Relaxed structures: P6/mmm YSi2(11-20) on P-4m2 CdZnTe2(100) [zincblende (110)]

5 cells of YSi2(11-20) on 5 of CdZnTe2(100), with [1-10-2] along [02-1]; the film is strained by +3.5% and −2.5% in the plane and −1.0% along its normal. The learned potential PET-MAD placed the film on the substrate, for up to three pairs of terminations. DFT then relaxed up to 6 Å on each side of the interface, with the rest of the substrate held and the rest of the film rigid, and the same atoms of each slab alone.

The interface (25 Cd, 60 Si, 50 Te, 30 Y and 25 Zn atoms), relaxed in r2SCAN+rVV10:
190
Lattice="-8.861 6.3806 0 -4.4305 -12.7613 0 0 0 46.08" pbc="T T F"
Te -4.432 -11.117 6.618
Te -8.863 -4.736 6.618
Te -4.432 -4.736 6.618
Te -8.863 1.645 6.618
Te -4.432 1.645 6.618
Zn -6.649 -9.983 7.407
Zn -11.079 -3.602 7.407
Zn -6.649 -3.602 7.407
Zn -2.219 -3.603 7.407
Zn -6.649 2.778 7.407
Cd -4.429 -12.674 8.962
Cd -8.86 -6.293 8.962
Cd -4.429 -6.293 8.962
Cd -8.86 0.088 8.962
Cd -4.429 0.088 8.962
Te -6.646 -8.044 9.132
Te -11.077 -1.663 9.132
Te -6.646 -1.663 9.132
Te -2.216 -1.663 9.132
Te -6.646 4.718 9.132
Te -4.431 -11.034 11.287
Zn -6.646 -9.571 11.287
Te -8.861 -4.653 11.287
Te -4.431 -4.653 11.287
Zn -11.076 -3.19 11.287
Zn -6.646 -3.19 11.287
Zn -2.215 -3.19 11.287
Te -8.861 1.727 11.287
Te -4.431 1.727 11.287
Zn -6.646 3.19 11.287
Te -6.646 -8.108 13.502
Cd -8.861 -6.381 13.502
Cd -4.431 -6.381 13.502
Te -11.076 -1.727 13.502
Te -6.646 -1.727 13.502
Te -2.215 -1.727 13.502
Cd -8.861 0 13.502
Cd -4.431 0 13.502
Cd 0 0 13.502
Te -6.646 4.653 13.502
Te -4.431 -11.034 15.717
Zn -6.646 -9.571 15.717
Te -8.861 -4.653 15.717
Te -4.431 -4.653 15.717
Zn -11.076 -3.19 15.717
Zn -6.646 -3.19 15.717
Zn -2.215 -3.19 15.717
Te -8.861 1.727 15.717
Te -4.431 1.727 15.717
Zn -6.646 3.19 15.717
Te -6.646 -8.108 17.933
Cd -8.861 -6.381 17.933
Cd -4.431 -6.381 17.933
Te -11.076 -1.727 17.933
Te -6.646 -1.727 17.933
Te -2.215 -1.727 17.933
Cd -8.861 0 17.933
Cd -4.431 0 17.933
Cd 0 0 17.933
Te -6.646 4.653 17.933
Te -4.431 -11.034 20.148
Zn -6.646 -9.571 20.148
Te -8.861 -4.653 20.148
Te -4.431 -4.653 20.148
Zn -11.076 -3.19 20.148
Zn -6.646 -3.19 20.148
Zn -2.215 -3.19 20.148
Te -8.861 1.727 20.148
Te -4.431 1.727 20.148
Zn -6.646 3.19 20.148
Te -11.053 -7.985 22.218
Te -6.624 -8.055 22.301
Te -11.094 -1.737 22.339
Te -6.675 -1.724 22.323
Te -2.211 -1.634 22.302
Cd -8.814 -6.3 22.433
Cd -4.402 -6.321 22.427
Cd -8.905 -0.018 22.358
Cd -4.476 0.02 22.389
Cd -4.413 -12.664 22.464
Zn -6.671 3.228 24.291
Zn -6.654 -9.626 24.401
Zn -6.65 -3.189 24.508
Zn -2.264 -3.068 24.486
Te -8.912 1.834 24.476
Zn -10.963 -3.16 24.564
Te -4.478 1.753 24.591
Te -4.367 -10.947 24.698
Te -4.423 -4.604 24.676
Te -8.828 -4.705 24.767
Te -7.038 4.605 26.466
Te -6.651 -8.219 26.596
Cd -9.079 -6.854 26.644
Te -6.66 -1.616 26.586
Te -10.79 -1.453 26.566
Te -2.225 -1.538 26.713
Cd -4.367 -6.497 26.783
Cd -8.593 0.449 26.849
Cd -4.565 0.186 26.973
Cd -4.465 -12.403 27.158
Si -4.883 -10.494 29.272
Si -6.84 -2.752 29.31
Si -7.633 1.095 29.322
Si -5.208 1.544 29.279
Si -10.404 -7.402 29.361
Si -3.684 -5.776 29.351
Si -11.371 -3.67 29.384
Y -1.613 -3.679 29.441
Si -8.378 4.809 29.407
Y -7.645 -8.874 29.492
Si -5.926 -6.485 29.464
Si -4.437 -2.359 29.471
Y -9.563 -1.345 29.463
Y -2.401 -0.102 29.525
Y -8.616 -5.063 29.645
Si -6.075 -10.673 31.331
Si -2.318 -5.948 31.304
Si -8.825 0.877 31.345
Si -4.032 1.683 31.345
Y -4.219 -8.282 31.369
Si -0.774 -1.716 31.414
Y -6.029 -0.638 31.42
Y -6.816 3.192 31.393
Si -9.362 -7.22 31.473
Si -7.018 -6.794 31.508
Y -12.158 -5.77 31.47
Si -10.295 -3.41 31.452
Si -7.916 -2.945 31.464
Si -3.243 -2.119 31.46
Y -5.182 -4.424 31.56
Si -4.955 -10.419 33.397
Y -7.754 -8.955 33.421
Si -10.582 -7.468 33.441
Si -3.471 -6.162 33.381
Y -1.567 -3.829 33.411
Si -11.486 -3.612 33.443
Y -9.549 -1.262 33.421
Y -2.447 0.001 33.426
Si -7.612 1.08 33.384
Si -5.262 1.478 33.389
Si -8.487 4.883 33.44
Si -5.8 -6.599 33.47
Y -8.66 -5.1 33.495
Si -6.757 -2.722 33.455
Si -4.417 -2.319 33.467
Si -6.166 -10.631 35.406
Y -4.221 -8.294 35.408
Si -9.366 -7.235 35.403
Si -7.052 -6.803 35.406
Si -2.277 -5.959 35.403
Y -12.196 -5.742 35.408
Y -5.107 -4.466 35.408
Si -10.252 -3.407 35.403
Si -7.938 -2.975 35.406
Si -3.163 -2.131 35.403
Si -0.85 -1.699 35.406
Y -5.993 -0.637 35.408
Si -8.825 0.854 35.406
Si -4.05 1.698 35.403
Y -6.879 3.191 35.408
Si -4.986 -10.427 37.41
Y -7.764 -8.933 37.428
Si -10.545 -7.435 37.41
Si -5.872 -6.599 37.41
Si -3.456 -6.159 37.41
Y -8.65 -5.105 37.428
Y -1.562 -3.829 37.428
Si -11.431 -3.607 37.41
Si -6.758 -2.77 37.41
Si -4.342 -2.331 37.41
Y -9.537 -1.277 37.428
Y -2.448 0 37.428
Si -7.645 1.058 37.41
Si -5.228 1.498 37.41
Si -8.531 4.886 37.41
Y -4.225 -8.294 39.23
Y -12.2 -5.742 39.23
Y -5.111 -4.465 39.23
Y -5.997 -0.637 39.23
Y -6.883 3.191 39.23
Si -6.102 -10.629 39.48
Si -9.431 -7.244 39.475
Si -6.988 -6.8 39.48
Si -2.342 -5.968 39.475
Si -10.317 -3.415 39.475
Si -7.874 -2.972 39.48
Si -3.228 -2.139 39.475
Si -0.785 -1.696 39.48
Si -8.76 0.856 39.48
Si -4.114 1.689 39.475

The strained slab of P6/mmm YSi2(11-20) alone (60 Si and 30 Y atoms), relaxed in r2SCAN+rVV10:
90
Lattice="-8.861 6.3806 0 -4.4305 -12.7613 0 0 0 24" pbc="T T F"
Si -4.993 -10.441 6.956
Si -10.543 -7.4 6.956
Si -5.879 -6.612 6.956
Si -3.454 -6.123 6.955
Si -11.429 -3.571 6.955
Si -6.765 -2.785 6.956
Si -4.34 -2.295 6.955
Si -7.651 1.044 6.956
Si -5.226 1.534 6.956
Si -8.537 4.873 6.956
Y -7.768 -8.92 7.171
Y -8.655 -5.091 7.171
Y -1.566 -3.815 7.172
Y -9.54 -1.263 7.171
Y -2.452 0.013 7.171
Si -6.125 -10.62 9.012
Y -4.225 -8.282 9.023
Si -9.412 -7.22 9.012
Si -7.011 -6.792 9.011
Si -2.323 -5.944 9.012
Y -12.199 -5.73 9.024
Y -5.111 -4.454 9.024
Si -10.298 -3.392 9.012
Si -7.897 -2.963 9.012
Si -3.209 -2.116 9.012
Si -0.808 -1.687 9.012
Y -5.997 -0.625 9.023
Si -8.783 0.865 9.012
Si -4.095 1.713 9.012
Y -6.883 3.203 9.024
Si -4.952 -10.406 11.019
Y -7.77 -8.92 11.027
Si -10.591 -7.434 11.016
Si -5.838 -6.578 11.019
Si -3.502 -6.158 11.016
Y -8.656 -5.092 11.027
Y -1.567 -3.816 11.027
Si -11.477 -3.605 11.016
Si -6.724 -2.749 11.019
Si -4.388 -2.329 11.016
Y -9.542 -1.264 11.027
Y -2.453 0.013 11.027
Si -7.611 1.079 11.019
Si -5.274 1.499 11.016
Si -8.497 4.908 11.019
Si -6.171 -10.619 12.989
Y -4.226 -8.281 12.991
Si -9.371 -7.223 12.986
Si -7.057 -6.79 12.989
Si -2.282 -5.947 12.986
Y -12.201 -5.729 12.991
Y -5.112 -4.453 12.991
Si -10.257 -3.394 12.986
Si -7.943 -2.962 12.989
Si -3.168 -2.118 12.986
Si -0.855 -1.686 12.989
Y -5.998 -0.625 12.991
Si -8.829 0.866 12.989
Si -4.054 1.71 12.986
Y -6.884 3.204 12.991
Si -4.991 -10.415 14.993
Y -7.769 -8.921 15.011
Si -10.55 -7.423 14.994
Si -5.877 -6.586 14.993
Si -3.461 -6.146 14.994
Y -8.655 -5.092 15.011
Y -1.567 -3.816 15.011
Si -11.436 -3.594 14.994
Si -6.763 -2.758 14.993
Si -4.347 -2.318 14.994
Y -9.542 -1.264 15.011
Y -2.453 0.012 15.011
Si -7.65 1.071 14.993
Si -5.233 1.51 14.994
Si -8.536 4.899 14.993
Y -4.23 -8.281 16.813
Y -12.205 -5.729 16.813
Y -5.116 -4.453 16.813
Y -6.002 -0.624 16.813
Y -6.888 3.204 16.813
Si -6.107 -10.616 17.063
Si -9.436 -7.231 17.058
Si -6.993 -6.788 17.063
Si -2.347 -5.955 17.058
Si -10.322 -3.403 17.058
Si -7.879 -2.959 17.063
Si -3.233 -2.127 17.058
Si -0.79 -1.683 17.063
Si -8.765 0.869 17.063
Si -4.119 1.702 17.058

The interface (25 Cd, 60 Si, 50 Te, 30 Y and 25 Zn atoms), relaxed in r2SCAN+rVV10:
190
Lattice="-8.861 6.3806 0 -4.4305 -12.7613 0 0 0 46.08" pbc="T T F"
Te -6.65 -8.296 6.682
Te -11.08 -1.916 6.682
Te -6.65 -1.916 6.682
Te -2.219 -1.916 6.682
Te -6.65 4.465 6.682
Cd -8.865 -6.842 7.401
Cd -4.434 -6.842 7.401
Cd -8.865 -0.461 7.401
Cd -4.434 -0.461 7.401
Cd -8.865 5.92 7.401
Te -4.434 -11.014 9.047
Zn -6.648 -9.532 8.988
Te -8.864 -4.633 9.047
Te -4.434 -4.633 9.047
Zn -11.079 -3.151 8.988
Zn -6.648 -3.151 8.988
Zn -2.218 -3.151 8.988
Te -8.864 1.747 9.047
Te -4.434 1.747 9.047
Zn -6.648 3.23 8.988
Te -6.646 -8.108 11.251
Cd -8.861 -6.381 11.251
Cd -4.431 -6.381 11.251
Te -11.076 -1.727 11.251
Te -6.646 -1.727 11.251
Te -2.215 -1.727 11.251
Cd -8.861 0 11.251
Cd -4.431 0 11.251
Cd 0 0 11.251
Te -6.646 4.653 11.251
Te -4.431 -11.034 13.467
Zn -6.646 -9.571 13.467
Te -8.861 -4.653 13.467
Te -4.431 -4.653 13.467
Zn -11.076 -3.19 13.467
Zn -6.646 -3.19 13.467
Zn -2.215 -3.19 13.467
Te -8.861 1.727 13.467
Te -4.431 1.727 13.467
Zn -6.646 3.19 13.467
Te -6.646 -8.108 15.682
Cd -8.861 -6.381 15.682
Cd -4.431 -6.381 15.682
Te -11.076 -1.727 15.682
Te -6.646 -1.727 15.682
Te -2.215 -1.727 15.682
Cd -8.861 0 15.682
Cd -4.431 0 15.682
Cd 0 0 15.682
Te -6.646 4.653 15.682
Te -4.431 -11.034 17.897
Zn -6.646 -9.571 17.897
Te -8.861 -4.653 17.897
Te -4.431 -4.653 17.897
Zn -11.076 -3.19 17.897
Zn -6.646 -3.19 17.897
Zn -2.215 -3.19 17.897
Te -8.861 1.727 17.897
Te -4.431 1.727 17.897
Zn -6.646 3.19 17.897
Te -6.646 -8.108 20.112
Cd -8.861 -6.381 20.112
Cd -4.431 -6.381 20.112
Te -11.076 -1.727 20.112
Te -6.646 -1.727 20.112
Te -2.215 -1.727 20.112
Cd -8.861 0 20.112
Cd -4.431 0 20.112
Cd 0 0 20.112
Te -6.646 4.653 20.112
Zn -6.63 -9.646 22.245
Zn -6.671 3.113 22.217
Te -4.391 -11.03 22.302
Te -8.826 -4.593 22.263
Te -4.415 -4.645 22.34
Te -8.909 1.725 22.322
Te -4.444 1.694 22.337
Zn -11.059 -3.161 22.376
Zn -6.612 -3.131 22.398
Zn -2.233 -3.117 22.399
Cd -8.733 -6.424 24.348
Te -6.615 4.757 24.266
Te -6.587 -8.197 24.429
Cd -4.372 -6.487 24.467
Cd -13.266 -6.32 24.55
Cd -8.89 -0.016 24.528
Te -2.236 -1.578 24.604
Cd -4.55 0.01 24.584
Te -11.024 -1.803 24.696
Te -6.705 -1.76 24.695
Zn -6.766 2.848 25.928
Zn -6.496 -9.592 26.639
Te -4.381 -4.561 26.553
Te -9.006 1.856 26.628
Te -8.763 -4.986 26.688
Te -4.231 -11.114 26.813
Zn -10.764 -3.314 26.932
Zn -2.315 -2.904 26.947
Te -4.589 1.792 26.878
Zn -6.702 -3.331 26.978
Si -6.172 -8.669 28.786
Si -2.257 -1.774 29.203
Si -8.785 -6.783 29.27
Si -9.658 -2.896 29.34
Si -7.225 -2.451 29.261
Si -7.946 1.277 29.313
Si -8.741 4.966 29.293
Si -6.357 -6.38 29.392
Y -11.435 -5.369 29.386
Si -10.375 0.825 29.378
Y -3.376 -7.776 29.48
Y -4.335 -4.148 29.497
Y -5.195 -0.095 29.463
Y -6.076 3.561 29.521
Si -7.234 -10.642 29.598
Si -4.846 -10.034 30.426
Si -3.556 -1.958 31.234
Y -7.966 -4.687 31.346
Si -5.961 -2.363 31.275
Si -9.813 -7.038 31.374
Si -5.105 -6.194 31.394
Si -2.667 -5.772 31.419
Si -10.892 -3.228 31.369
Y -8.769 -0.848 31.379
Y -1.612 0.288 31.427
Si -6.816 1.468 31.423
Si -4.403 1.927 31.366
Y -9.596 2.909 31.402
Si -7.742 5.307 31.386
Y -7.094 -8.434 31.582
Si -5.238 -10.241 33.196
Si -9.523 -2.987 33.324
Si -7.178 -2.564 33.315
Si -2.426 -1.779 33.331
Y -5.176 -0.247 33.343
Y -3.484 -7.888 33.365
Si -8.65 -6.781 33.386
Si -6.315 -6.353 33.395
Y -11.423 -5.366 33.393
Y -4.371 -4.071 33.355
Si -10.361 0.825 33.405
Si -8.032 1.227 33.384
Si -3.201 2.077 33.411
Y -6.092 3.569 33.409
Si -8.947 5.03 33.383
Si -4.18 -10.035 35.344
Y -7.01 -8.541 35.349
Si -9.841 -7.05 35.348
Si -5.066 -6.206 35.344
Si -2.753 -5.774 35.348
Y -7.896 -4.713 35.349
Si -10.728 -3.222 35.348
Si -5.953 -2.378 35.344
Si -3.639 -1.946 35.348
Y -8.782 -0.884 35.349
Y -1.693 0.392 35.349
Si -6.839 1.45 35.344
Si -4.525 1.883 35.348
Y -9.668 2.944 35.349
Si -7.725 5.279 35.344
Si -5.359 -10.235 37.352
Y -3.465 -7.904 37.369
Si -8.662 -6.846 37.352
Si -6.245 -6.406 37.352
Y -11.44 -5.352 37.369
Y -4.351 -4.076 37.369
Si -9.548 -3.018 37.352
Si -7.131 -2.578 37.352
Si -2.459 -1.741 37.352
Y -5.237 -0.247 37.369
Si -10.434 0.811 37.352
Si -8.018 1.251 37.352
Si -3.345 2.087 37.352
Y -6.123 3.581 37.369
Si -8.904 5.079 37.352
Y -7.014 -8.541 39.171
Y -7.9 -4.713 39.171
Y -8.786 -0.884 39.171
Y -1.697 0.392 39.171
Y -9.672 2.944 39.171
Si -4.245 -10.043 39.416
Si -9.777 -7.047 39.421
Si -5.131 -6.215 39.416
Si -2.688 -5.771 39.421
Si -10.663 -3.219 39.421
Si -6.017 -2.386 39.416
Si -3.575 -1.943 39.421
Si -6.903 1.442 39.416
Si -4.461 1.885 39.421
Si -7.789 5.27 39.416
